Relaxed structures: Cs2MoOBr5

Biaxial strain was applied to Cs2MoOBr5 in the (001) plane. Positive strain is tensile. Indices refer to the conventional cell of the ordered crystal (I4mm). The atoms and the rest of the lattice relaxed, so that the only stress is the imposed one.

Cs2MoOBr5 (I4mm), spin-polarized, relaxed in AM05 (SIESTA):
{"group": "I4mm", "cell": {"a": 7.604, "c": 10.746}, "sites": [["Br", "2a", 0, 0, 0.5164], ["Br", "8c", 0.236, 0.236, 0.7494], ["Cs", "4b", 0, 0.5, 0.0003], ["Mo", "2a", 0, 0, 0.77], ["O", "2a", 0, 0, 0.9282]]}

Cs2MoOBr5 (I4mm), -3% biaxial strain in the (001) plane, spin-polarized, relaxed in HSE06 (our DFT code):
{"group": "I4mm", "cell": {"a": 7.505, "c": 11.191}, "sites": [["Br", "2a", 0, 0, 0.523], ["Br", "8c", 0.2389, 0.2389, 0.7495], ["Cs", "4b", 0, 0.5, 0.0005], ["Mo", "2a", 0, 0, 0.7714], ["O", "2a", 0, 0, 0.9195]]}

Cs2MoOBr5 (I4mm), -3% biaxial strain in the (001) plane, spin-polarized, relaxed in PBEsol (our DFT code):
{"group": "I4mm", "cell": {"a": 7.255, "c": 10.876}, "sites": [["Br", "2a", 0, 0, 0.5185], ["Br", "8c", 0.2453, 0.2453, 0.7487], ["Cs", "4b", 0, 0.5, 0.4994], ["Mo", "2a", 0, 0, 0.773], ["O", "2a", 0, 0, 0.9279]]}

Cs2MoOBr5 (I4mm), -3% biaxial strain in the (001) plane, spin-polarized, relaxed in r2SCAN (our DFT code):
{"group": "I4mm", "cell": {"a": 7.392, "c": 11.066}, "sites": [["Br", "2a", 0, 0, 0.5197], ["Br", "8c", 0.2431, 0.2431, 0.7495], ["Cs", "4b", 0, 0.5, 0.4997], ["Mo", "2a", 0, 0, 0.7722], ["O", "2a", 0, 0, 0.9237]]}

Cs2MoOBr5 (I4mm), -3% biaxial strain in the (001) plane, spin-polarized, relaxed in AM05 (SIESTA):
{"group": "I4mm", "cell": {"a": 7.377, "c": 11.038}, "sites": [["Br", "2a", 0, 0, 0.5211], ["Br", "8c", 0.2419, 0.2419, 0.7487], ["Cs", "4b", 0, 0.5, 0.4999], ["Mo", "2a", 0, 0, 0.7716], ["O", "2a", 0, 0, 0.9258]]}

Cs2MoOBr5 (I4mm), -1.5% biaxial strain in the (001) plane, spin-polarized, relaxed in HSE06 (our DFT code):
{"group": "I4mm", "cell": {"a": 7.621, "c": 11.044}, "sites": [["Br", "2a", 0, 0, 0.5207], ["Br", "8c", 0.2359, 0.2359, 0.7499], ["Cs", "4b", 0, 0.5, 0.0007], ["Mo", "2a", 0, 0, 0.7707], ["O", "2a", 0, 0, 0.9208]]}

Cs2MoOBr5 (I4mm), -1.5% biaxial strain in the (001) plane, spin-polarized, relaxed in PBEsol (our DFT code):
{"group": "I4mm", "cell": {"a": 7.368, "c": 10.729}, "sites": [["Br", "2a", 0, 0, 0.516], ["Br", "8c", 0.2424, 0.2424, 0.7491], ["Cs", "4b", 0, 0.5, 0.4997], ["Mo", "2a", 0, 0, 0.7721], ["O", "2a", 0, 0, 0.929]]}

Cs2MoOBr5 (I4mm), -1.5% biaxial strain in the (001) plane, spin-polarized, relaxed in r2SCAN (our DFT code):
{"group": "I4mm", "cell": {"a": 7.506, "c": 10.916}, "sites": [["Br", "2a", 0, 0, 0.5174], ["Br", "8c", 0.2403, 0.2403, 0.7499], ["Cs", "4b", 0, 0.5, 0], ["Mo", "2a", 0, 0, 0.7713], ["O", "2a", 0, 0, 0.9248]]}

Cs2MoOBr5 (I4mm), -1.5% biaxial strain in the (001) plane, spin-polarized, relaxed in AM05 (SIESTA):
{"group": "I4mm", "cell": {"a": 7.491, "c": 10.892}, "sites": [["Br", "2a", 0, 0, 0.5188], ["Br", "8c", 0.239, 0.239, 0.7491], ["Cs", "4b", 0, 0.5, 0.0001], ["Mo", "2a", 0, 0, 0.7708], ["O", "2a", 0, 0, 0.9269]]}

Cs2MoOBr5 (I4mm), +1.5% biaxial strain in the (001) plane, spin-polarized, relaxed in HSE06 (our DFT code):
{"group": "I4mm", "cell": {"a": 7.853, "c": 10.737}, "sites": [["Br", "2a", 0, 0, 0.5154], ["Br", "8c", 0.2299, 0.2299, 0.7506], ["Cs", "4b", 0, 0.5, 0.0007], ["Mo", "2a", 0, 0, 0.7698], ["O", "2a", 0, 0, 0.924]]}

Cs2MoOBr5 (I4mm), +1.5% biaxial strain in the (001) plane, spin-polarized, relaxed in PBEsol (our DFT code):
{"group": "I4mm", "cell": {"a": 7.592, "c": 10.428}, "sites": [["Br", "2a", 0, 0, 0.5105], ["Br", "8c", 0.2365, 0.2365, 0.7499], ["Cs", "4b", 0, 0.5, 0.0002], ["Mo", "2a", 0, 0, 0.7707], ["O", "2a", 0, 0, 0.932]]}

Cs2MoOBr5 (I4mm), +1.5% biaxial strain in the (001) plane, spin-polarized, relaxed in r2SCAN (our DFT code):
{"group": "I4mm", "cell": {"a": 7.735, "c": 10.609}, "sites": [["Br", "2a", 0, 0, 0.5119], ["Br", "8c", 0.2345, 0.2345, 0.7506], ["Cs", "4b", 0, 0.5, 0.0005], ["Mo", "2a", 0, 0, 0.77], ["O", "2a", 0, 0, 0.9277]]}

Cs2MoOBr5 (I4mm), +1.5% biaxial strain in the (001) plane, spin-polarized, relaxed in AM05 (SIESTA):
{"group": "I4mm", "cell": {"a": 7.719, "c": 10.591}, "sites": [["Br", "2a", 0, 0, 0.5136], ["Br", "8c", 0.2331, 0.2331, 0.7498], ["Cs", "4b", 0, 0.5, 0.0005], ["Mo", "2a", 0, 0, 0.7694], ["O", "2a", 0, 0, 0.9298]]}

Cs2MoOBr5 (I4mm), +3% biaxial strain in the (001) plane, spin-polarized, relaxed in HSE06 (our DFT code):
{"group": "I4mm", "cell": {"a": 7.969, "c": 10.596}, "sites": [["Br", "2a", 0, 0, 0.5127], ["Br", "8c", 0.227, 0.227, 0.7509], ["Cs", "4b", 0, 0.5, 0.0009], ["Mo", "2a", 0, 0, 0.7694], ["O", "2a", 0, 0, 0.9257]]}

Cs2MoOBr5 (I4mm), +3% biaxial strain in the (001) plane, spin-polarized, relaxed in PBEsol (our DFT code):
{"group": "I4mm", "cell": {"a": 7.704, "c": 10.273}, "sites": [["Br", "2a", 0, 0, 0.5074], ["Br", "8c", 0.2335, 0.2335, 0.7503], ["Cs", "4b", 0, 0.5, 0.0003], ["Mo", "2a", 0, 0, 0.7702], ["O", "2a", 0, 0, 0.9338]]}

Cs2MoOBr5 (I4mm), +3% biaxial strain in the (001) plane, spin-polarized, relaxed in r2SCAN (our DFT code):
{"group": "I4mm", "cell": {"a": 7.849, "c": 10.452}, "sites": [["Br", "2a", 0, 0, 0.5089], ["Br", "8c", 0.2315, 0.2315, 0.751], ["Cs", "4b", 0, 0.5, 0.0006], ["Mo", "2a", 0, 0, 0.7695], ["O", "2a", 0, 0, 0.9295]]}

Cs2MoOBr5 (I4mm), +3% biaxial strain in the (001) plane, spin-polarized, relaxed in AM05 (SIESTA):
{"group": "I4mm", "cell": {"a": 7.833, "c": 10.442}, "sites": [["Br", "2a", 0, 0, 0.5109], ["Br", "8c", 0.2302, 0.2302, 0.7502], ["Cs", "4b", 0, 0.5, 0.0006], ["Mo", "2a", 0, 0, 0.7689], ["O", "2a", 0, 0, 0.9315]]}

Cs2MoOBr5 (I4mm), +3% biaxial strain in the (001) plane, other dimensions held, spin-polarized, relaxed in HSE06 (our DFT code):
{"group": "I4mm", "cell": {"a": 7.969, "c": 10.894}, "sites": [["Br", "2a", 0, 0, 0.5183], ["Br", "8c", 0.2269, 0.2269, 0.7507], ["Cs", "4b", 0, 0.5, 0.0008], ["Mo", "2a", 0, 0, 0.7692], ["O", "2a", 0, 0, 0.9212]]}

Cs2MoOBr5 (I4mm), +3% biaxial strain in the (001) plane, other dimensions held, spin-polarized, relaxed in PBEsol (our DFT code):
{"group": "I4mm", "cell": {"a": 7.704, "c": 10.579}, "sites": [["Br", "2a", 0, 0, 0.5134], ["Br", "8c", 0.2334, 0.2334, 0.7501], ["Cs", "4b", 0, 0.5, 0.0002], ["Mo", "2a", 0, 0, 0.77], ["O", "2a", 0, 0, 0.9289]]}

Cs2MoOBr5 (I4mm), +3% biaxial strain in the (001) plane, other dimensions held, spin-polarized, relaxed in r2SCAN (our DFT code):
{"group": "I4mm", "cell": {"a": 7.849, "c": 10.765}, "sites": [["Br", "2a", 0, 0, 0.5147], ["Br", "8c", 0.2314, 0.2314, 0.7509], ["Cs", "4b", 0, 0.5, 0.0005], ["Mo", "2a", 0, 0, 0.7693], ["O", "2a", 0, 0, 0.9247]]}

Cs2MoOBr5 (I4mm), +3% biaxial strain in the (001) plane, other dimensions held, spin-polarized, relaxed in AM05 (SIESTA):
{"group": "I4mm", "cell": {"a": 7.833, "c": 10.743}, "sites": [["Br", "2a", 0, 0, 0.5165], ["Br", "8c", 0.23, 0.23, 0.7499], ["Cs", "4b", 0, 0.5, 0.0007], ["Mo", "2a", 0, 0, 0.7687], ["O", "2a", 0, 0, 0.9268]]}
